Relaxed structures from a DFT study of gaseous Rh(acac)(chd); name: (acetylacetonato)(1,3-cyclohexadiene)rhodium

They can include metastable forms and fragments. An ion may have rearranged or come apart. Learned potentials proposed many of the starting structures.

The neutral form of Rh(acac)(chd) (11 C, 15 H, 2 O and 1 Rh atoms, singlet), relaxed in ωB97X-D3(BJ):
29
pbc="F F F"
Rh -0.067 0.593 0.422
C 3.151 -2.09 -0.719
C 1.775 -1.644 -0.276
O 1.631 -0.385 -0.177
C 0.789 -2.615 -0.025
C -0.542 -2.349 0.344
C -1.501 -3.504 0.528
O -1.052 -1.2 0.538
H 3.245 -3.182 -0.775
H 3.9 -1.693 -0.017
H 3.366 -1.654 -1.707
H 1.072 -3.66 -0.155
H -2.341 -3.387 -0.173
H -1.918 -3.464 1.546
H -1.024 -4.48 0.366
C -1.831 2.591 -0.787
C -0.402 3.025 -1.171
C 0.616 2.495 -0.178
C 0.359 2.454 1.212
C -0.981 2.046 1.571
C -1.828 1.752 0.478
H -2.489 3.466 -0.642
H -2.283 1.998 -1.597
H -0.141 2.647 -2.172
H -0.319 4.125 -1.226
H 1.666 2.561 -0.483
H 1.144 2.532 1.968
H -1.237 1.808 2.607
H -2.756 1.217 0.703

The cation of Rh(acac)(chd) (11 C, 15 H, 2 O and 1 Rh atoms, charge +1, doublet), relaxed in ωB97X-D3(BJ):
29
pbc="F F F"
Rh -0.029 0.564 0.518
C 3.116 -2.024 -0.783
C 1.753 -1.608 -0.304
O 1.622 -0.341 -0.124
C 0.754 -2.568 -0.096
C -0.557 -2.31 0.325
C -1.539 -3.436 0.485
O -1.039 -1.148 0.6
H 3.196 -3.109 -0.915
H 3.871 -1.684 -0.057
H 3.33 -1.52 -1.738
H 1.016 -3.607 -0.292
H -2.398 -3.261 -0.181
H -1.92 -3.437 1.518
H -1.093 -4.411 0.257
C -1.777 2.385 -0.788
C -0.34 2.807 -1.185
C 0.679 2.57 -0.091
C 0.353 2.559 1.259
C -0.994 2.147 1.628
C -1.866 1.797 0.604
H -2.464 3.247 -0.817
H -2.187 1.659 -1.507
H -0.012 2.282 -2.095
H -0.3 3.881 -1.436
H 1.735 2.664 -0.365
H 1.12 2.669 2.031
H -1.236 1.947 2.676
H -2.796 1.287 0.873

The anion of Rh(acac)(chd) (11 C, 15 H, 2 O and 1 Rh atoms, charge -1, doublet), relaxed in ωB97X-D3(BJ):
29
pbc="F F F"
Rh -0.12 -0.538 -0.706
C 3 1.85 1.355
C 1.711 1.55 0.597
O 1.539 0.337 0.312
C 0.855 2.634 0.295
C -0.384 2.549 -0.394
C -1.16 3.846 -0.614
O -0.923 1.515 -0.847
H 3.128 2.92 1.576
H 3.856 1.495 0.761
H 2.998 1.282 2.299
H 1.174 3.625 0.626
H -1.319 3.987 -1.695
H -0.649 4.729 -0.204
H -2.152 3.75 -0.145
C -1.278 -2.937 0.938
C 0.151 -3.228 0.434
C 0.406 -2.541 -0.902
C -0.673 -2.238 -1.811
C -1.818 -1.654 -1.168
C -1.865 -1.713 0.258
H -1.915 -3.827 0.738
H -1.278 -2.804 2.035
H 0.891 -2.841 1.158
H 0.318 -4.324 0.367
H 1.373 -2.795 -1.362
H -0.568 -2.253 -2.901
H -2.602 -1.171 -1.764
H -2.696 -1.207 0.764
